Relaxed surfaces of ScNi4Zn (F-43m)

Miller indices refer to the conventional cell with roughly a = 6.7 Å. A slab's termination, or an adsorbate's site, needn't be the most stable one. Unless it was free, the lattice is the bulk crystal's, which may come from another functional.

A (110) slab (16 Ni, 4 Sc and 4 Zn atoms), relaxed in RPBE:
24
Lattice="4.833 0 0 0 6.8349 0 0 0 24.5802" pbc="T T F"
Ni 0 2.785 7.664
Ni 1.195 0.835 8.721
Ni 3.638 0.835 8.721
Zn 0 5.179 8.704
Sc 2.417 3.392 8.768
Ni 2.417 5.918 9.742
Ni 0 2.508 9.968
Zn 2.417 1.663 11.094
Ni 1.203 4.248 11.094
Ni 3.63 4.248 11.094
Sc 0 6.817 11.094
Ni 2.417 6.001 12.216
Ni 0 2.584 12.364
Ni 1.213 0.831 13.486
Ni 3.62 0.831 13.486
Sc 2.417 3.4 13.487
Zn 0 5.081 13.487
Ni 2.417 5.925 14.612
Ni 0 2.5 14.838
Sc 0 6.809 15.812
Zn 2.417 1.761 15.876
Ni 1.221 4.252 15.859
Ni 3.612 4.252 15.859
Ni 2.417 6.202 16.916

A (110) slab with S added as an adsorbate (32 Ni, 1 S, 8 Sc and 8 Zn atoms), relaxed in RPBE with the first 26 atoms held:
49
Lattice="4.833 6.8349 0 -4.833 6.8349 0 0 0 24.5802" pbc="T T F"
Ni 0 2.785 6.414
Ni 0 9.62 6.414
Zn 0 5.179 7.454
Ni -3.638 7.67 7.471
Ni -1.195 7.67 7.471
Ni 1.195 7.67 7.471
Ni 3.638 7.67 7.471
Sc -2.417 10.226 7.518
Sc 2.417 10.226 7.518
Zn 0 12.014 7.454
Ni -2.417 5.918 8.492
Ni 2.417 5.918 8.492
Ni 0 2.508 8.718
Ni 0 9.343 8.718
Ni -1.203 4.248 9.844
Ni 1.203 4.248 9.844
Sc 0 6.817 9.844
Zn -2.417 8.498 9.844
Zn 2.417 8.498 9.844
Ni -1.203 11.083 9.844
Ni 1.203 11.083 9.844
Sc 0 13.652 9.844
Ni -2.417 6.001 10.966
Ni 2.417 6.001 10.966
Ni 0 2.584 11.114
Ni 0 9.419 11.114
Ni -3.608 7.687 12.209
Ni 3.608 7.687 12.209
Sc -2.415 10.237 12.241
Sc 2.415 10.237 12.241
Zn 0 11.908 12.222
Zn 0 5.107 12.251
Ni -1.212 7.648 12.258
Ni 1.212 7.648 12.258
Ni -2.446 5.932 13.394
Ni 2.446 5.932 13.394
Ni 0 2.556 13.542
Ni 0 9.314 13.581
Sc 0 0.068 14.487
Ni -1.215 4.279 14.59
Ni 1.215 4.279 14.59
Sc 0 6.792 14.632
Zn -2.39 8.585 14.622
Zn 2.39 8.585 14.622
Ni -1.219 10.997 14.764
Ni 1.219 10.997 14.764
Ni -2.656 6.198 15.737
Ni 2.656 6.198 15.737
S 0 12.069 16.388

A (110) slab with S added as an adsorbate (32 Ni, 1 S, 8 Sc and 8 Zn atoms), relaxed in RPBE with the first 26 atoms held:
49
Lattice="4.833 6.8349 0 -4.833 6.8349 0 0 0 24.5802" pbc="T T F"
Ni 0 2.785 6.414
Ni 0 9.62 6.414
Zn 0 5.179 7.454
Ni -3.638 7.67 7.471
Ni -1.195 7.67 7.471
Ni 1.195 7.67 7.471
Ni 3.638 7.67 7.471
Sc -2.417 10.226 7.518
Sc 2.417 10.226 7.518
Zn 0 12.014 7.454
Ni -2.417 5.918 8.492
Ni 2.417 5.918 8.492
Ni 0 2.508 8.718
Ni 0 9.343 8.718
Ni -1.203 4.248 9.844
Ni 1.203 4.248 9.844
Sc 0 6.817 9.844
Zn -2.417 8.498 9.844
Zn 2.417 8.498 9.844
Ni -1.203 11.083 9.844
Ni 1.203 11.083 9.844
Sc 0 13.652 9.844
Ni -2.417 6.001 10.966
Ni 2.417 6.001 10.966
Ni 0 2.584 11.114
Ni 0 9.419 11.114
Zn 0.003 5.083 12.243
Ni -3.619 7.67 12.232
Ni -1.214 7.67 12.232
Ni 1.213 7.66 12.246
Ni 3.62 7.66 12.246
Sc 2.417 10.238 12.222
Zn -0.003 11.918 12.243
Sc 2.417 3.42 12.251
Ni -2.417 5.934 13.357
Ni 2.417 5.914 13.367
Ni 0.024 2.527 13.563
Ni -0.024 9.362 13.563
Zn -2.417 8.496 14.541
Ni -1.229 4.248 14.572
Sc 0.031 6.817 14.562
Sc 4.802 6.817 14.562
Ni 1.229 11.083 14.572
Zn 2.417 8.66 14.665
Ni 1.167 4.245 14.771
Ni -1.167 11.08 14.771
Ni -2.417 6.171 15.661
Ni 2.417 6.354 15.7
S 2.417 4.405 16.55

A (110) slab with S added as an adsorbate (32 Ni, 1 S, 8 Sc and 8 Zn atoms), relaxed in RPBE with the first 26 atoms held:
49
Lattice="4.833 6.8349 0 -4.833 6.8349 0 0 0 24.5802" pbc="T T F"
Ni 0 2.785 6.414
Ni 0 9.62 6.414
Zn 0 5.179 7.454
Ni -3.638 7.67 7.471
Ni -1.195 7.67 7.471
Ni 1.195 7.67 7.471
Ni 3.638 7.67 7.471
Sc -2.417 10.226 7.518
Sc 2.417 10.226 7.518
Zn 0 12.014 7.454
Ni -2.417 5.918 8.492
Ni 2.417 5.918 8.492
Ni 0 2.508 8.718
Ni 0 9.343 8.718
Ni -1.203 4.248 9.844
Ni 1.203 4.248 9.844
Sc 0 6.817 9.844
Zn -2.417 8.498 9.844
Zn 2.417 8.498 9.844
Ni -1.203 11.083 9.844
Ni 1.203 11.083 9.844
Sc 0 13.652 9.844
Ni -2.417 6.001 10.966
Ni 2.417 6.001 10.966
Ni 0 2.584 11.114
Ni 0 9.419 11.114
Zn 0 5.064 12.21
Ni -3.624 7.653 12.242
Ni -1.212 7.658 12.236
Ni 1.211 7.658 12.236
Ni 3.623 7.653 12.241
Sc -2.413 10.235 12.243
Sc 2.412 10.235 12.243
Zn 0 11.945 12.26
Ni -2.374 5.904 13.382
Ni 2.374 5.905 13.382
Ni -0.001 2.529 13.516
Ni 0 9.324 13.592
Sc -0.001 0.07 14.618
Sc 0 6.731 14.554
Zn -2.256 8.561 14.644
Zn 2.255 8.56 14.644
Ni -1.192 11.117 14.594
Ni 1.19 11.117 14.593
Ni -1.275 4.212 14.788
Ni 1.274 4.211 14.788
S -0.001 2.659 15.74
Ni -2.447 6.205 15.69
Ni 2.445 6.204 15.691
